Relaxed surfaces of PtZn4 (Im-3m)

Miller indices refer to the conventional cell with roughly a = 5.7 Å. A slab's termination, or an adsorbate's site, needn't be the most stable one. Unless it was free, the lattice is the bulk crystal's, which may come from another functional.

A (110) slab (8 Pt and 32 Zn atoms), relaxed in r2SCAN with the first 16 atoms held:
40
Lattice="4.9514 0 0 -1.6505 9.3364 0 0 0 30.3912" pbc="T T F"
Pt 0 0 13.174
Zn 2.476 0 13.174
Zn 0.825 2.334 13.174
Zn -0.825 4.668 13.174
Pt 1.65 4.668 13.174
Zn 2.476 7.002 13.174
Zn 4.126 1.167 15.196
Zn 2.476 3.501 15.196
Zn 0.825 5.835 15.196
Zn -0.825 8.169 15.196
Zn 2.476 0 17.217
Zn 0.825 2.334 17.217
Pt 3.301 2.334 17.217
Zn -0.825 4.668 17.217
Pt 0 7.002 17.217
Zn 2.476 7.002 17.217
Zn 4.861 0.035 8.591
Zn 1.741 4.633 8.591
Zn 2.394 0.025 8.827
Zn 0.825 2.334 8.818
Zn -0.743 4.643 8.827
Zn 2.476 7.002 8.825
Pt 3.301 2.334 9.164
Pt 0 7.002 9.17
Zn 4.113 1.185 11.163
Zn 2.489 3.483 11.163
Zn 0.824 5.841 11.15
Zn -0.824 8.164 11.15
Zn 0.784 5.848 19.247
Zn -0.784 8.157 19.247
Zn 4.143 1.218 19.284
Zn 2.459 3.451 19.284
Pt 1.569 4.675 21.223
Zn 2.476 7.002 21.179
Pt -1.569 9.33 21.223
Zn 2.57 0.152 21.343
Zn 4.032 4.516 21.343
Zn 0.825 2.334 21.473
Zn 0.698 6 23.099
Zn -0.698 8.005 23.099

A (110) slab (4 Pt and 16 Zn atoms), relaxed in r2SCAN with the first 10 atoms held:
20
Lattice="4.9514 0 0 -1.6505 4.6682 0 0 0 28.3698" pbc="T T F"
Zn 0.825 1.167 11.153
Zn 2.476 3.501 11.153
Pt 0 0 13.174
Zn 2.476 0 13.174
Zn -0.825 2.334 13.174
Zn 0.825 1.167 15.196
Zn 2.476 3.501 15.196
Zn 2.476 0 17.217
Zn -0.825 2.334 17.217
Pt 1.65 2.334 17.217
Zn 0.692 0.978 7.273
Zn 2.609 3.69 7.273
Pt 1.65 2.334 9.118
Zn 2.476 0 9.173
Zn -0.825 2.334 9.173
Zn 0.875 1.237 19.282
Zn 2.426 3.431 19.282
Pt 0 0 21.147
Zn 2.476 0 21.238
Zn -0.825 2.334 21.238

A (321) slab (14 Pt and 56 Zn atoms), relaxed in r2SCAN:
70
Lattice="9.9028 0 0 3.3009 12.3509 0 0 0 24.9162" pbc="T T F"
Zn 6.952 5.987 7.76
Zn 4.08 8.821 7.909
Zn 9.063 8.842 7.916
Pt 6.573 8.493 7.975
Zn 6.7 3.17 8.122
Zn 2.795 2.646 8.197
Pt 11.54 9.219 8.185
Zn 3.234 11.288 8.221
Zn 10.413 11.391 8.18
Zn 5.9 10.908 8.397
Zn 4.451 4.389 8.733
Zn 8.741 4.508 8.821
Zn 8.982 1.252 9.106
Zn 4.126 0.62 9.237
Pt 1.556 0.713 9.259
Zn 10.794 7.104 9.317
Zn 5.202 7.033 9.363
Pt 6.555 1.041 9.461
Zn 0.818 3.024 10.034
Zn 7.46 9.321 10.047
Zn 2.691 8.989 10.318
Zn 5.872 3.062 10.625
Zn 2.517 5.225 10.774
Pt 9.944 5.274 10.849
Zn 9.176 11.462 10.813
Zn 4.065 11.474 11.002
Pt 4.989 5.33 11.086
Zn 7.448 5.472 11.072
Zn 2.431 1.285 11.518
Zn 9.155 7.521 11.591
Zn 7.502 1.242 11.739
Zn 4.179 7.467 11.967
Pt 8.256 9.703 12.327
Zn 4.126 3.529 12.458
Zn 9.078 3.529 12.458
Zn 5.777 9.704 12.458
Zn 10.728 9.704 12.458
Pt 3.297 9.706 12.59
Zn 7.374 11.941 12.949
Zn 10.653 5.816 13.177
Zn 12.301 11.888 13.325
Zn 5.821 5.772 13.399
Zn 0.805 1.586 13.844
Pt 3.263 1.727 13.83
Zn 7.488 7.934 13.914
Zn 5.735 1.833 14.142
Pt 8.211 1.784 14.067
Zn 2.377 7.947 14.103
Zn 2.381 3.996 14.291
Zn 8.863 10.42 14.598
Zn 7.434 4.034 14.882
Zn 4.093 10.088 14.869
Pt 1.698 6.016 15.455
Zn 3.051 0.025 15.553
Zn 10.662 12.305 15.599
Pt 6.696 6.345 15.657
Zn 4.126 6.438 15.679
Zn 9.173 5.806 15.81
Zn 9.414 2.549 16.095
Zn 3.802 2.669 16.183
Zn 5.653 8.501 16.519
Zn 5.457 4.411 16.719
Zn 11.043 8.017 16.736
Zn 8.319 8.121 16.695
Pt 9.916 10.189 16.731
Zn 1.552 3.888 16.794
Pt 4.981 10.915 16.941
Zn 7.473 10.588 17.008
Zn 12.393 10.567 17
Zn 1.3 1.071 17.156

A (211) slab (6 Pt and 24 Zn atoms), relaxed in r2SCAN with the first 10 atoms held:
30
Lattice="4.9514 0 0 0 8.0856 0 0 0 27.0576" pbc="T T F"
Zn 0.825 2.021 11.778
Zn 0.825 6.064 11.778
Pt 1.65 0 12.945
Zn 4.126 0 12.945
Zn 4.126 4.043 12.945
Zn 2.476 2.021 14.112
Zn 2.476 6.064 14.112
Zn 0.825 0 15.279
Zn 0.825 4.043 15.279
Pt 3.301 4.043 15.279
Zn 2.418 2.155 7.433
Zn 2.43 5.937 7.411
Zn 0.808 8.084 8.075
Pt 3.298 0 8.316
Zn 1.042 4.053 8.302
Zn 4.314 1.995 9.361
Zn 4.308 6.087 9.36
Zn 2.483 0.003 10.615
Pt 0.029 4.042 10.603
Zn 2.521 4.043 10.649
Zn 4.15 2.005 16.415
Zn 4.151 6.107 16.368
Zn 2.653 4.333 17.594
Zn 2.361 7.812 17.656
Pt 4.834 8.06 17.657
Zn 0.749 5.982 18.904
Zn 3.346 1.679 19.113
Zn 0.873 1.52 19.307
Pt 1.78 3.758 19.703
Zn 4.259 3.972 19.888

A (111) slab (14 Pt and 56 Zn atoms), relaxed in r2SCAN:
70
Lattice="8.0856 0 0 0 14.0046 0 0 0 25.7732" pbc="T T F"
Zn 5.578 12.682 7.623
Pt 7.695 13.859 7.682
Zn 1.852 12.761 7.866
Zn 0.036 2.298 7.997
Zn 3.846 9.177 8.15
Zn 2.188 6.014 8.33
Zn 6.065 6.025 8.424
Zn 5.681 1.205 8.493
Zn 7.78 11.407 8.528
Pt 0.121 4.695 8.739
Pt 3.803 11.583 8.81
Zn 2.207 3.37 9.253
Zn 0.078 7.195 9.375
Zn 1.874 10.28 9.418
Zn 6.059 3.623 9.466
Zn 4.077 7.091 9.462
Zn 3.61 13.963 9.518
Zn 5.75 10.327 9.657
Zn 0.65 0.223 9.79
Pt 4.167 2.265 10.341
Pt 7.935 9.439 10.393
Zn 4.016 4.677 11.016
Zn 0.022 4.71 11.14
Zn 6.017 8.093 11.099
Zn 1.959 8.203 11.146
Zn 6.096 1.091 11.302
Zn 3.934 11.667 11.267
Zn 8.043 11.679 11.388
Zn 2.177 1.298 11.53
Pt 4.008 6.995 11.993
Pt 0.043 0.007 12.161
Zn 2.016 5.835 12.733
Zn 6.033 5.819 12.802
Zn 4.217 2.336 12.87
Zn 8.044 2.336 12.87
Zn 4.012 9.338 12.87
Zn 7.944 9.338 12.87
Zn 6.033 12.857 12.938
Zn 2.016 12.842 13.007
Pt 0.043 4.665 13.579
Pt 4.008 11.681 13.748
Zn 2.177 3.374 14.21
Zn 6.096 3.581 14.439
Zn 8.043 6.997 14.352
Zn 3.934 7.009 14.474
Zn 1.959 10.473 14.595
Zn 6.017 10.584 14.641
Zn 0.022 13.967 14.601
Zn 4.016 14 14.724
Pt 7.935 9.238 15.348
Pt 4.167 2.407 15.399
Zn 0.65 4.449 15.951
Zn 5.75 8.349 16.083
Zn 3.61 4.714 16.223
Zn 6.059 1.049 16.275
Zn 1.874 8.397 16.323
Zn 4.077 11.585 16.279
Zn 0.078 11.481 16.365
Zn 2.207 1.302 16.487
Pt 3.803 7.094 16.931
Pt 0.121 13.981 17.001
Zn 5.681 3.467 17.247
Zn 7.78 7.27 17.213
Zn 6.065 12.652 17.316
Zn 2.188 12.663 17.411
Zn 3.846 9.5 17.591
Zn 0.036 2.374 17.744
Zn 1.852 5.916 17.874
Pt 7.695 4.818 18.058
Zn 5.578 5.995 18.118

A (211) slab (12 Pt and 48 Zn atoms), relaxed in r2SCAN:
60
Lattice="4.9514 0 0 0 16.1712 0 0 0 28.2246" pbc="T T F"
Zn 2.278 0.031 7.244
Pt 4.76 0.275 7.373
Zn 3.279 2.374 7.899
Zn 0.809 2.469 7.853
Zn 0.727 14.174 8.105
Zn 0.741 10.006 8.567
Zn 0.988 6.338 8.691
Zn 3.964 12.272 9.184
Pt 1.891 4.085 9.416
Zn 4.36 4.252 9.368
Pt 1.494 12.182 9.43
Zn 4.372 8.109 9.498
Zn 3.888 15.846 9.486
Zn 2.618 10.214 10.524
Zn 2.806 6.07 10.584
Zn 2.468 2.053 10.658
Zn 2.3 14.12 10.69
Zn 0.896 4.134 11.747
Pt 3.241 0.01 11.805
Zn 0.762 0.051 11.764
Zn 0.878 8.147 11.826
Pt 3.335 8.158 11.775
Zn 0.748 12.1 11.755
Zn 4.13 2.064 12.926
Zn 4.114 14.167 12.946
Zn 4.12 6.133 12.991
Zn 4.112 10.164 12.954
Zn 2.476 0.006 14.112
Pt 0 4.08 14.112
Zn 2.476 4.072 14.112
Zn 2.476 8.173 14.112
Pt 0 12.168 14.112
Zn 2.476 12.169 14.112
Zn 0.832 6.133 15.234
Zn 0.822 2.064 15.299
Zn 0.84 10.164 15.27
Zn 0.838 14.167 15.279
Pt 1.711 0.01 16.419
Zn 4.073 8.147 16.398
Pt 1.617 8.158 16.45
Zn 4.189 0.051 16.46
Zn 4.056 4.134 16.478
Zn 4.203 12.1 16.47
Zn 2.652 14.12 17.535
Zn 2.484 2.053 17.567
Zn 2.145 6.07 17.641
Zn 2.334 10.214 17.701
Zn 0.579 8.109 18.727
Zn 1.063 15.846 18.739
Pt 3.06 4.085 18.809
Pt 3.458 12.182 18.795
Zn 0.592 4.252 18.857
Zn 0.987 12.272 19.04
Zn 3.963 6.338 19.534
Zn 4.21 10.006 19.657
Zn 4.224 14.174 20.119
Zn 1.672 2.374 20.326
Zn 4.142 2.469 20.372
Pt 0.192 0.275 20.852
Zn 2.674 0.031 20.981
